Relaxed structures: Cmc21 Cs2S3(010) on I-4 Cu2ZnSnS4(100)

2 cells of Cs2S3(010) on 2 of Cu2ZnSnS4(100), with [101] along [001]; the film is strained by −0.6% and −4.5% in the plane and +2.1% along its normal. The learned potential PET-MAD placed the film on the substrate, for up to three pairs of terminations. DFT then relaxed up to 6 Å on each side of the interface, with the rest of the substrate held and the rest of the film rigid, and the same atoms of each slab alone.

The interface (32 Cs, 36 Cu, 120 S, 18 Sn and 18 Zn atoms), relaxed in r2SCAN+rVV10:
224
Lattice="0 10.7689 0 -10.7916 0 0 0 0 60.48" pbc="T T F"
S -8.949 4.797 6.746
S -3.553 4.797 6.746
S -7.422 6.274 6.85
S -2.027 6.274 6.85
Sn -8.668 8.341 7.96
Sn -3.272 8.341 7.96
Zn -5.405 5.524 8.136
Zn -0.009 5.524 8.136
Cu -8.528 3.329 8.336
Cu -3.132 3.329 8.336
Cu -10.445 10.395 8.726
Cu -5.049 10.395 8.726
S -9.293 1.409 9.268
S -3.897 1.409 9.268
S -6.723 4.079 9.421
S -1.327 4.079 9.421
S -6.783 9.297 9.434
S -1.387 9.297 9.434
S -9.54 6.74 9.644
S -4.144 6.74 9.644
Cu -8.086 5.37 10.739
Cu -2.69 5.37 10.739
Zn -8.018 10.751 10.732
Zn -2.622 10.751 10.732
Sn -10.755 2.68 10.824
Sn -5.36 2.68 10.824
Cu -5.447 8.118 10.887
Cu -0.051 8.118 10.887
S -6.726 6.667 12.091
S -1.33 6.667 12.091
S -9.498 9.521 12.101
S -4.102 9.521 12.101
S -6.78 1.289 12.217
S -1.385 1.289 12.217
S -9.333 4.083 12.2
S -3.938 4.083 12.2
Cu -5.396 0 13.496
Cu 0 0 13.496
Cu -8.094 2.692 13.496
Cu -2.698 2.692 13.496
Zn -5.396 5.385 13.496
Zn 0 5.385 13.496
Sn -8.094 8.077 13.496
Sn -2.698 8.077 13.496
S -9.399 1.3 14.767
S -4.003 1.3 14.767
S -6.823 4.085 14.802
S -1.428 4.085 14.802
S -9.486 6.684 14.924
S -4.091 6.684 14.924
S -6.666 9.469 14.889
S -1.27 9.469 14.889
Zn -8.094 0 16.194
Zn -2.698 0 16.194
Sn -5.396 2.692 16.194
Sn 0 2.692 16.194
Cu -8.094 5.385 16.194
Cu -2.698 5.385 16.194
Cu -5.396 8.077 16.194
Cu 0 8.077 16.194
S -6.701 6.684 17.465
S -1.305 6.684 17.465
S -9.521 9.469 17.499
S -4.125 9.469 17.499
S -6.789 1.3 17.622
S -1.393 1.3 17.622
S -9.364 4.085 17.587
S -3.968 4.085 17.587
Cu -5.396 0 18.892
Cu 0 0 18.892
Cu -8.094 2.692 18.892
Cu -2.698 2.692 18.892
Zn -5.396 5.385 18.892
Zn 0 5.385 18.892
Sn -8.094 8.077 18.892
Sn -2.698 8.077 18.892
S -9.399 1.3 20.163
S -4.003 1.3 20.163
S -6.823 4.085 20.197
S -1.428 4.085 20.197
S -9.486 6.684 20.32
S -4.091 6.684 20.32
S -6.666 9.469 20.285
S -1.27 9.469 20.285
Zn -8.094 0 21.59
Zn -2.698 0 21.59
Sn -5.396 2.692 21.59
Sn 0 2.692 21.59
Cu -8.094 5.385 21.59
Cu -2.698 5.385 21.59
Cu -5.396 8.077 21.59
Cu 0 8.077 21.59
S -6.701 6.684 22.861
S -1.305 6.684 22.861
S -9.521 9.469 22.895
S -4.125 9.469 22.895
S -6.789 1.3 23.018
S -1.393 1.3 23.018
S -9.364 4.085 22.983
S -3.968 4.085 22.983
Cu -5.396 0 24.288
Cu 0 0 24.288
Cu -8.094 2.692 24.288
Cu -2.698 2.692 24.288
Zn -5.396 5.385 24.288
Zn 0 5.385 24.288
Sn -8.094 8.077 24.288
Sn -2.698 8.077 24.288
S -9.431 1.331 25.543
S -4.039 1.34 25.532
S -6.797 4.062 25.619
S -1.426 4.072 25.582
S -9.494 6.689 25.705
S -4.073 6.672 25.712
S -6.682 9.488 25.658
S -1.27 9.469 25.681
Zn -2.779 0.012 26.936
Sn -0.018 2.695 27.024
Cu -8.104 5.404 26.988
Cu -2.652 5.403 27.006
Cu -5.433 8.049 26.968
Cu -0.029 8.051 27.036
Zn -8.186 10.755 26.957
Sn -5.342 2.72 27.078
S -6.727 6.703 28.211
S -4.096 9.409 28.197
S -1.26 6.628 28.299
S -9.455 9.388 28.273
S -6.865 1.286 28.424
S -1.495 1.311 28.442
S -9.373 4.127 28.379
S -3.886 4.143 28.44
Cu -0.556 10.174 29.036
Cu -5.94 10.172 29.13
Cu -7.655 3.178 29.369
Cu -2.282 3.174 29.607
Zn -5.3 5.613 29.719
Sn -2.367 8.402 29.725
Zn -10.527 5.683 29.816
Sn -7.695 8.377 29.834
S -6.577 4.161 30.912
S -0.672 3.701 31.025
S -3.921 6.993 30.964
S -9.278 7.043 31.144
Cs -10.784 0.273 32.714
Cs -6.564 1.659 33.002
S -0.921 3.694 33.178
Cs -1.337 7.114 33.172
Cs -5.878 6.003 33.478
S -3.189 1.317 33.935
S -2.81 3.338 33.888
S -6.823 9.197 34.164
S -8.988 6.777 34.728
S -8.69 8.779 34.853
S -8.442 3.419 35.515
S -3.157 8.742 35.601
S -8.986 1.43 35.822
S -3.584 6.753 36.049
S -1.142 9.101 35.995
S -6.462 3.692 36.099
Cs -5.631 0.392 36.688
Cs -0.448 5.591 36.747
Cs -1.546 1.633 36.896
Cs -6.846 7.029 37.273
Cs -4.224 4.351 38.635
Cs -9.62 9.735 38.635
Cs -8.334 3.105 38.969
Cs -2.938 8.49 38.969
S -3.907 1.018 39.724
S -0.831 3.973 39.705
S -9.303 6.402 39.724
S -6.227 9.357 39.705
S -5.901 0.596 40.146
S -0.505 5.98 40.146
S -0.507 0.597 41.145
S -5.903 5.982 41.145
S -9.301 1.011 41.559
S -6.23 3.975 41.587
S -3.905 6.396 41.559
S -0.834 9.359 41.587
Cs -2.938 3.102 42.319
Cs -8.334 8.486 42.319
Cs -9.619 4.348 42.656
Cs -4.223 9.732 42.656
Cs -6.922 1.659 44.223
Cs -1.526 7.043 44.223
Cs -0.24 0.413 44.557
Cs -5.636 5.797 44.557
S -3.529 1.281 45.294
S -1.209 3.71 45.313
S -8.925 6.665 45.294
S -6.605 9.094 45.313
S -3.203 3.288 45.734
S -8.599 8.672 45.734
S -8.601 3.29 46.734
S -3.205 8.674 46.734
S -6.603 3.703 47.148
S -1.207 9.088 47.148
S -8.928 1.282 47.176
S -3.532 6.667 47.176
Cs -5.636 0.41 47.908
Cs -0.24 5.794 47.908
Cs -1.525 1.655 48.245
Cs -6.921 7.04 48.245
Cs -4.265 4.379 49.838
Cs -9.66 9.763 49.838
Cs -8.313 3.067 50.124
Cs -2.917 8.451 50.124
S -3.864 0.998 50.925
S -0.864 3.992 50.898
S -9.259 6.383 50.925
S -6.259 9.376 50.898
S -5.881 0.619 51.328
S -0.485 6.003 51.328
S -0.509 0.63 52.358
S -5.905 6.014 52.358
S -9.289 1 52.751
S -6.257 4.006 52.787
S -3.893 6.384 52.751
S -0.861 9.39 52.787
Cs -3.014 3.174 53.505
Cs -8.41 8.559 53.505
Cs -9.516 4.248 53.696
Cs -4.12 9.632 53.696

The strained slab of Cmc21 Cs2S3(010) alone (32 Cs and 48 S atoms), relaxed in r2SCAN+rVV10:
80
Lattice="0 10.7689 0 -10.7916 0 0 0 0 33.6" pbc="T T F"
Cs -6.834 1.569 6.593
Cs -1.439 6.953 6.593
Cs -0.322 0.472 6.76
Cs -5.717 5.857 6.76
S -3.557 1.328 7.445
S -8.953 6.712 7.445
S -1.174 3.691 7.463
S -6.57 9.076 7.463
S -3.19 3.338 7.874
S -8.586 8.722 7.874
S -8.587 3.338 8.915
S -3.191 8.722 8.915
S -8.963 1.324 9.343
S -6.567 3.704 9.326
S -3.567 6.708 9.343
S -1.172 9.088 9.326
Cs -5.626 0.378 10.104
Cs -0.23 5.762 10.104
Cs -1.576 1.704 10.382
Cs -6.972 7.088 10.382
Cs -4.225 4.361 11.995
Cs -9.62 9.746 11.995
Cs -8.334 3.116 12.329
Cs -2.939 8.5 12.329
S -3.907 1.028 13.084
S -0.831 3.983 13.065
S -9.303 6.412 13.084
S -6.227 9.368 13.065
S -5.901 0.606 13.506
S -0.505 5.991 13.506
S -0.508 0.608 14.505
S -5.904 5.992 14.505
S -9.301 1.022 14.919
S -6.23 3.985 14.948
S -3.905 6.406 14.919
S -0.834 9.37 14.948
Cs -2.939 3.112 15.679
Cs -8.335 8.497 15.679
Cs -9.619 4.358 16.016
Cs -4.223 9.743 16.016
Cs -6.923 1.669 17.584
Cs -1.527 7.053 17.584
Cs -0.241 0.423 17.918
Cs -5.636 5.808 17.918
S -3.529 1.291 18.654
S -1.209 3.72 18.673
S -8.925 6.676 18.654
S -6.605 9.105 18.673
S -3.203 3.298 19.094
S -8.599 8.683 19.094
S -8.601 3.3 20.094
S -3.206 8.684 20.094
S -8.928 1.293 20.536
S -6.603 3.714 20.508
S -3.532 6.677 20.536
S -1.207 9.098 20.508
Cs -5.637 0.42 21.268
Cs -0.241 5.805 21.268
Cs -1.525 1.666 21.605
Cs -6.921 7.05 21.605
Cs -4.265 4.389 23.198
Cs -9.661 9.774 23.198
Cs -8.314 3.077 23.484
Cs -2.918 8.462 23.484
S -3.864 1.009 24.285
S -0.864 4.002 24.258
S -9.26 6.393 24.285
S -6.26 9.387 24.258
S -5.881 0.629 24.688
S -0.486 6.014 24.688
S -0.509 0.64 25.718
S -5.905 6.025 25.718
S -9.289 1.01 26.111
S -6.257 4.016 26.147
S -3.893 6.395 26.111
S -0.861 9.401 26.147
Cs -3.015 3.185 26.865
Cs -8.411 8.569 26.865
Cs -9.517 4.258 27.056
Cs -4.121 9.643 27.056

The interface (32 Cs, 36 Cu, 120 S, 18 Sn and 18 Zn atoms), relaxed in r2SCAN+rVV10:
224
Lattice="0 10.7689 0 -10.7916 0 0 0 0 61.44" pbc="T T F"
S -9.363 9.623 6.842
S -3.967 9.623 6.842
S -6.854 6.584 6.906
S -1.458 6.584 6.906
Sn -8.13 8.156 8.155
Sn -2.735 8.156 8.155
Cu -10.537 10.191 8.548
Cu -5.141 10.191 8.548
Zn -5.644 5.97 8.606
Zn -0.248 5.97 8.606
Cu -8.105 2.675 9.373
Cu -2.709 2.675 9.373
S -9.551 1.166 9.7
S -4.156 1.166 9.7
S -6.653 4.163 9.752
S -1.258 4.163 9.752
S -9.369 6.748 9.85
S -3.973 6.748 9.85
S -6.733 9.38 9.83
S -1.338 9.38 9.83
Cu -8.063 5.372 11.127
Cu -2.667 5.372 11.127
Cu -10.773 8.05 11.11
Cu -5.377 8.05 11.11
Zn -8.083 10.719 11.124
Zn -2.687 10.719 11.124
Sn -10.763 2.676 11.215
Sn -5.367 2.676 11.215
S -6.69 6.687 12.426
S -1.294 6.687 12.426
S -9.53 9.462 12.464
S -4.134 9.462 12.464
S -6.816 1.28 12.589
S -1.42 1.28 12.589
S -9.329 4.11 12.56
S -3.933 4.11 12.56
Cu -5.396 0 13.853
Cu 0 0 13.853
Cu -8.094 2.692 13.853
Cu -2.698 2.692 13.853
Zn -5.396 5.385 13.853
Zn 0 5.385 13.853
Sn -8.094 8.077 13.853
Sn -2.698 8.077 13.853
S -9.399 1.3 15.123
S -4.003 1.3 15.123
S -6.823 4.085 15.158
S -1.428 4.085 15.158
S -6.666 9.469 15.245
S -1.27 9.469 15.245
S -9.486 6.684 15.28
S -4.091 6.684 15.28
Zn -8.094 0 16.55
Zn -2.698 0 16.55
Sn -5.396 2.692 16.55
Sn 0 2.692 16.55
Cu -8.094 5.385 16.55
Cu -2.698 5.385 16.55
Cu -5.396 8.077 16.55
Cu 0 8.077 16.55
S -6.701 6.684 17.821
S -1.305 6.684 17.821
S -9.364 4.085 17.943
S -3.968 4.085 17.943
S -9.521 9.469 17.856
S -4.125 9.469 17.856
S -6.789 1.3 17.978
S -1.393 1.3 17.978
Cu -5.396 0 19.248
Cu 0 0 19.248
Cu -8.094 2.692 19.248
Cu -2.698 2.692 19.248
Zn -5.396 5.385 19.248
Zn 0 5.385 19.248
Sn -8.094 8.077 19.248
Sn -2.698 8.077 19.248
S -9.399 1.3 20.519
S -4.003 1.3 20.519
S -6.823 4.085 20.553
S -1.428 4.085 20.553
S -6.666 9.469 20.641
S -1.27 9.469 20.641
S -9.486 6.684 20.676
S -4.091 6.684 20.676
Zn -8.094 0 21.946
Zn -2.698 0 21.946
Sn -5.396 2.692 21.946
Sn 0 2.692 21.946
Cu -8.094 5.385 21.946
Cu -2.698 5.385 21.946
Cu -5.396 8.077 21.946
Cu 0 8.077 21.946
S -6.701 6.684 23.217
S -1.305 6.684 23.217
S -9.364 4.085 23.339
S -3.968 4.085 23.339
S -9.521 9.469 23.251
S -4.125 9.469 23.251
S -6.789 1.3 23.374
S -1.393 1.3 23.374
Cu -5.396 0 24.644
Cu 0 0 24.644
Cu -8.094 2.692 24.644
Cu -2.698 2.692 24.644
Zn -5.396 5.385 24.644
Zn 0 5.385 24.644
Sn -8.094 8.077 24.644
Sn -2.698 8.077 24.644
S -9.336 1.25 25.899
S -3.932 1.24 25.902
S -6.89 4.141 25.919
S -1.492 4.141 25.938
S -6.648 9.463 26.046
S -9.515 6.695 26.084
S -4.094 6.683 26.086
S -1.256 9.453 26.053
Sn -5.46 2.633 27.243
Sn -0.039 2.658 27.227
Cu -8.148 5.36 27.362
Cu -2.747 5.356 27.411
Cu -0.045 8.035 27.4
Cu -5.393 8.068 27.374
Zn -8.086 10.723 27.388
Zn -2.695 10.713 27.392
S -6.797 6.746 28.606
S -9.532 4.135 28.74
S -1.421 6.745 28.706
S -9.465 9.37 28.671
S -4.068 9.38 28.714
S -1.237 1.177 28.823
S -4.156 4.128 28.773
S -6.661 1.144 28.869
Cu -8.091 2.664 29.199
Cu -2.664 2.695 29.164
Zn -5.114 5.952 29.818
Zn -10.508 5.911 29.871
Cu -0.246 10.193 29.938
Cu -5.657 10.188 29.993
Sn -8.007 8.165 30.271
Sn -2.665 8.17 30.36
S -9.195 6.497 31.529
S -3.95 6.56 31.584
S -6.867 9.634 31.712
S -1.502 9.754 31.651
Cs -4.969 3.052 33.939
Cs -0.688 1.702 34.117
Cs -6.206 7.269 34.238
Cs -10.363 8.354 34.164
S -8.253 2.665 34.961
S -10.658 4.983 34.978
S -5.199 10.513 34.995
S -2.914 8.1 35.121
S -8.666 4.643 35.367
S -3.244 10.094 35.461
S -3.248 4.707 36.424
S -8.64 10.099 36.496
S -2.854 2.687 36.788
S -5.263 5.064 36.846
S -10.655 10.479 36.905
S -8.246 8.099 36.956
Cs -6.169 1.767 37.62
Cs -0.762 7.104 37.637
Cs -10.288 3.038 37.907
Cs -4.896 8.419 37.97
Cs -2.209 0.337 39.526
Cs -7.605 5.722 39.526
Cs -3.495 4.476 39.86
Cs -8.891 9.86 39.86
S -7.923 2.388 40.615
S -0.207 5.344 40.596
S -2.527 7.773 40.615
S -5.603 10.728 40.596
S -5.929 1.967 41.037
S -0.533 7.351 41.037
S -0.53 1.968 42.036
S -5.926 7.353 42.036
S -2.529 2.382 42.45
S -5.6 5.346 42.478
S -7.925 7.766 42.45
S -0.204 10.73 42.478
Cs -8.891 4.473 43.21
Cs -3.495 9.857 43.21
Cs -7.607 0.334 43.547
Cs -2.211 5.719 43.547
Cs -4.907 3.029 45.115
Cs -10.303 8.414 45.115
Cs -0.797 1.784 45.449
Cs -6.193 7.168 45.449
S -8.301 2.651 46.185
S -10.621 5.081 46.204
S -2.905 8.036 46.185
S -5.225 10.465 46.204
S -8.627 4.659 46.625
S -3.231 10.043 46.625
S -3.228 4.66 47.625
S -8.624 10.045 47.625
S -5.227 5.074 48.039
S -10.622 10.459 48.039
S -2.902 2.653 48.067
S -8.297 8.038 48.067
Cs -6.193 1.781 48.799
Cs -0.797 7.165 48.799
Cs -10.304 3.026 49.136
Cs -4.909 8.411 49.136
Cs -2.169 0.365 50.729
Cs -7.565 5.75 50.729
Cs -3.516 4.438 51.015
Cs -8.912 9.822 51.015
S -7.966 2.369 51.816
S -0.174 5.363 51.789
S -2.57 7.754 51.816
S -5.57 10.747 51.789
S -5.948 1.99 52.219
S -0.553 7.374 52.219
S -0.529 2.001 53.249
S -5.924 7.385 53.249
S -2.541 2.37 53.643
S -7.936 7.755 53.643
S -5.573 5.377 53.678
S -0.177 10.761 53.678
Cs -8.815 4.545 54.396
Cs -3.419 9.93 54.396
Cs -7.709 0.234 54.587
Cs -2.313 5.619 54.587
